Relaxed structures from a DFT study of Ta(HF)(NH)F4 adsorbed on N-terminated ε-TaN(10-11)

They can include metastable forms and reference structures, such as a clean host or a free molecule. Learned potentials proposed many of the starting structures, and made any amorphous part.

A slab (F5H2N49Ta49), relaxed in rev-vdW-DF2 with the first 56 atoms held:
105
Lattice="10.7408 0 0 0 10.4199 0 0 0 27.5" pbc="T T F"
N 3.712 1.023 6
N 9.083 3.628 6
N 3.712 6.233 6
N 9.083 8.838 6
Ta 5.541 0 6.553
Ta 0.17 2.605 6.553
Ta 5.541 5.21 6.553
Ta 0.17 7.815 6.553
Ta 2.224 0 6.961
N 7.594 0.559 6.961
Ta 7.594 2.605 6.961
N 2.224 3.164 6.961
Ta 2.224 5.21 6.961
N 7.594 5.769 6.961
Ta 7.594 7.815 6.961
N 2.224 8.374 6.961
Ta 9.648 0 7.369
Ta 4.277 2.605 7.369
Ta 9.648 5.21 7.369
Ta 4.277 7.815 7.369
N 0.735 1.023 7.922
N 6.106 3.628 7.922
N 0.735 6.233 7.922
N 6.106 8.838 7.922
N 5.292 1.023 8.447
N 10.662 3.628 8.447
N 5.292 6.233 8.447
N 10.662 8.838 8.447
Ta 7.12 0 9
Ta 1.75 2.605 9
Ta 7.12 5.21 9
Ta 1.75 7.815 9
Ta 3.803 0 9.408
N 9.174 0.559 9.408
Ta 9.174 2.605 9.408
N 3.803 3.164 9.408
Ta 3.803 5.21 9.408
N 9.174 5.769 9.408
Ta 9.174 7.815 9.408
N 3.803 8.374 9.408
Ta 0.486 0 9.816
Ta 5.857 2.605 9.816
Ta 0.486 5.21 9.816
Ta 5.857 7.815 9.816
N 2.315 1.023 10.369
N 7.685 3.628 10.369
N 2.315 6.233 10.369
N 7.685 8.838 10.369
N 6.872 1.023 10.894
N 1.501 3.628 10.894
N 6.872 6.233 10.894
N 1.501 8.838 10.894
Ta 8.7 0 11.447
Ta 3.33 2.605 11.447
Ta 8.7 5.21 11.447
Ta 3.33 7.815 11.447
Ta 0.016 2.599 11.845
Ta 0.024 7.798 11.848
N 5.385 8.371 11.847
N 0.006 0.56 11.853
N 5.372 3.158 11.852
Ta 5.392 5.195 11.856
N 0.019 5.757 11.86
Ta 5.394 10.412 11.857
Ta 2.063 0.005 12.255
Ta 7.427 2.598 12.272
Ta 2.07 5.207 12.278
Ta 7.446 7.818 12.253
N 3.909 1.024 12.811
N 9.273 3.622 12.799
N 3.901 6.234 12.786
N 9.279 8.833 12.782
N 8.43 6.223 13.319
N 3.046 8.819 13.331
N 8.401 0.988 13.353
N 3.025 3.592 13.428
Ta 10.329 0.018 13.925
Ta 4.974 2.615 13.928
Ta 10.362 5.213 13.941
Ta 4.987 7.819 13.913
Ta 6.904 5.226 14.236
N 1.602 0.56 14.274
N 6.996 3.197 14.321
N 1.631 5.82 14.325
Ta 1.485 7.828 14.264
N 7.012 8.409 14.3
Ta 6.858 10.402 14.286
Ta 1.515 2.554 14.395
Ta 9.092 2.653 14.609
Ta 3.686 5.283 14.636
Ta 9.092 7.857 14.593
Ta 3.674 10.388 14.606
N 5.428 6.215 15.112
N 10.698 3.598 15.183
N 10.736 8.796 15.153
N 5.401 0.976 15.316
N 4.499 3.723 15.816
H 5.332 4.12 16.278
F 2.25 2.581 16.41
F 3.208 0.162 16.597
Ta 4.284 1.95 16.776
F 5.929 2.471 17.572
F 5.21 10.365 18.385
F 3.59 1.895 18.59
H 4.657 0.431 18.983

A slab (F5H2N49Ta49), relaxed in rev-vdW-DF2 with the first 56 atoms held:
105
Lattice="10.7408 0 0 0 10.4199 0 0 0 27.5" pbc="T T F"
N 3.712 1.023 6
N 9.083 3.628 6
N 3.712 6.233 6
N 9.083 8.838 6
Ta 5.541 0 6.553
Ta 0.17 2.605 6.553
Ta 5.541 5.21 6.553
Ta 0.17 7.815 6.553
Ta 2.224 0 6.961
N 7.594 0.559 6.961
Ta 7.594 2.605 6.961
N 2.224 3.164 6.961
Ta 2.224 5.21 6.961
N 7.594 5.769 6.961
Ta 7.594 7.815 6.961
N 2.224 8.374 6.961
Ta 9.648 0 7.369
Ta 4.277 2.605 7.369
Ta 9.648 5.21 7.369
Ta 4.277 7.815 7.369
N 0.735 1.023 7.922
N 6.106 3.628 7.922
N 0.735 6.233 7.922
N 6.106 8.838 7.922
N 5.292 1.023 8.447
N 10.662 3.628 8.447
N 5.292 6.233 8.447
N 10.662 8.838 8.447
Ta 7.12 0 9
Ta 1.75 2.605 9
Ta 7.12 5.21 9
Ta 1.75 7.815 9
Ta 3.803 0 9.408
N 9.174 0.559 9.408
Ta 9.174 2.605 9.408
N 3.803 3.164 9.408
Ta 3.803 5.21 9.408
N 9.174 5.769 9.408
Ta 9.174 7.815 9.408
N 3.803 8.374 9.408
Ta 0.486 0 9.816
Ta 5.857 2.605 9.816
Ta 0.486 5.21 9.816
Ta 5.857 7.815 9.816
N 2.315 1.023 10.369
N 7.685 3.628 10.369
N 2.315 6.233 10.369
N 7.685 8.838 10.369
N 6.872 1.023 10.894
N 1.501 3.628 10.894
N 6.872 6.233 10.894
N 1.501 8.838 10.894
Ta 8.7 0 11.447
Ta 3.33 2.605 11.447
Ta 8.7 5.21 11.447
Ta 3.33 7.815 11.447
Ta 0.027 2.583 11.846
N 0.009 5.756 11.845
N 5.38 8.387 11.841
Ta 5.393 0.004 11.863
N 0.011 0.543 11.86
N 5.399 3.168 11.853
Ta 5.398 5.209 11.855
Ta 0.01 7.799 11.853
Ta 2.072 0.006 12.273
Ta 7.466 2.612 12.265
Ta 2.064 5.199 12.257
Ta 7.432 7.804 12.28
N 3.896 1.022 12.806
N 9.288 3.618 12.787
N 3.895 6.229 12.786
N 9.262 8.824 12.818
N 3.068 3.621 13.329
N 8.424 0.994 13.383
N 8.411 6.189 13.355
N 3.018 8.818 13.369
Ta 4.996 2.636 13.916
Ta 10.352 5.186 13.914
Ta 4.885 7.825 13.869
Ta 10.374 10.391 13.931
N 7.023 3.208 14.238
Ta 1.461 7.761 14.233
Ta 6.896 0.034 14.339
N 1.643 0.59 14.329
Ta 1.509 2.603 14.253
N 1.634 5.748 14.323
N 6.947 8.382 14.296
Ta 6.899 5.211 14.358
Ta 3.719 5.258 14.589
Ta 3.714 0.045 14.672
Ta 9.084 2.618 14.709
Ta 9.08 7.754 14.695
N 5.368 1.057 15.116
N 0.034 3.568 15.138
N 0.023 8.757 15.138
N 5.359 6.277 15.3
N 4.522 8.81 15.794
Ta 6.355 7.793 16.285
H 3.76 8.283 16.252
F 6.913 9.774 16.459
F 8.405 2.496 16.558
F 6.974 4.497 16.676
F 8.445 7.815 16.676
H 7.497 3.663 16.751
F 6.036 7.161 18.031

A slab (F5H2N49Ta49), relaxed in rev-vdW-DF2 with the first 56 atoms held:
105
Lattice="10.7408 0 0 0 10.4199 0 0 0 27.5" pbc="T T F"
N 3.712 1.023 6
N 9.083 3.628 6
N 3.712 6.233 6
N 9.083 8.838 6
Ta 5.541 0 6.553
Ta 0.17 2.605 6.553
Ta 5.541 5.21 6.553
Ta 0.17 7.815 6.553
Ta 2.224 0 6.961
N 7.594 0.559 6.961
Ta 7.594 2.605 6.961
N 2.224 3.164 6.961
Ta 2.224 5.21 6.961
N 7.594 5.769 6.961
Ta 7.594 7.815 6.961
N 2.224 8.374 6.961
Ta 9.648 0 7.369
Ta 4.277 2.605 7.369
Ta 9.648 5.21 7.369
Ta 4.277 7.815 7.369
N 0.735 1.023 7.922
N 6.106 3.628 7.922
N 0.735 6.233 7.922
N 6.106 8.838 7.922
N 5.292 1.023 8.447
N 10.662 3.628 8.447
N 5.292 6.233 8.447
N 10.662 8.838 8.447
Ta 7.12 0 9
Ta 1.75 2.605 9
Ta 7.12 5.21 9
Ta 1.75 7.815 9
Ta 3.803 0 9.408
N 9.174 0.559 9.408
Ta 9.174 2.605 9.408
N 3.803 3.164 9.408
Ta 3.803 5.21 9.408
N 9.174 5.769 9.408
Ta 9.174 7.815 9.408
N 3.803 8.374 9.408
Ta 0.486 0 9.816
Ta 5.857 2.605 9.816
Ta 0.486 5.21 9.816
Ta 5.857 7.815 9.816
N 2.315 1.023 10.369
N 7.685 3.628 10.369
N 2.315 6.233 10.369
N 7.685 8.838 10.369
N 6.872 1.023 10.894
N 1.501 3.628 10.894
N 6.872 6.233 10.894
N 1.501 8.838 10.894
Ta 8.7 0 11.447
Ta 3.33 2.605 11.447
Ta 8.7 5.21 11.447
Ta 3.33 7.815 11.447
Ta 0.024 2.59 11.848
N 5.385 3.161 11.849
Ta 0.018 7.808 11.847
N 0.018 0.548 11.86
Ta 5.393 5.201 11.854
N 0.005 5.769 11.854
N 5.371 8.366 11.855
Ta 5.393 10.403 11.856
Ta 7.444 2.61 12.255
Ta 2.062 5.213 12.255
Ta 7.428 7.806 12.271
Ta 2.071 10.417 12.278
N 3.902 1.023 12.786
N 9.278 3.623 12.783
N 3.906 6.233 12.807
N 9.274 8.832 12.797
N 8.43 1.014 13.32
N 3.047 3.608 13.331
N 8.402 6.199 13.353
N 3.025 8.802 13.425
Ta 10.364 0.006 13.94
Ta 4.988 2.61 13.916
Ta 10.33 5.228 13.925
Ta 4.971 7.814 13.931
Ta 6.907 0.012 14.235
N 1.635 0.612 14.324
Ta 1.485 2.619 14.265
N 7.011 3.21 14.304
Ta 6.846 5.208 14.288
N 1.603 5.766 14.278
N 6.999 8.404 14.32
Ta 1.515 7.762 14.394
Ta 3.692 0.07 14.632
Ta 9.09 2.649 14.594
Ta 3.679 5.184 14.605
Ta 9.094 7.865 14.607
N 5.432 0.999 15.114
N 10.733 3.587 15.155
N 10.697 8.811 15.178
N 5.378 6.203 15.29
N 4.52 8.893 15.774
H 5.284 9.325 16.323
F 2.13 7.712 16.462
F 3.256 5.344 16.622
Ta 4.155 7.196 16.806
F 5.786 6.991 17.752
F 3.86 8.636 18.255
F 3.284 6.531 18.827
H 3.419 7.516 19.005
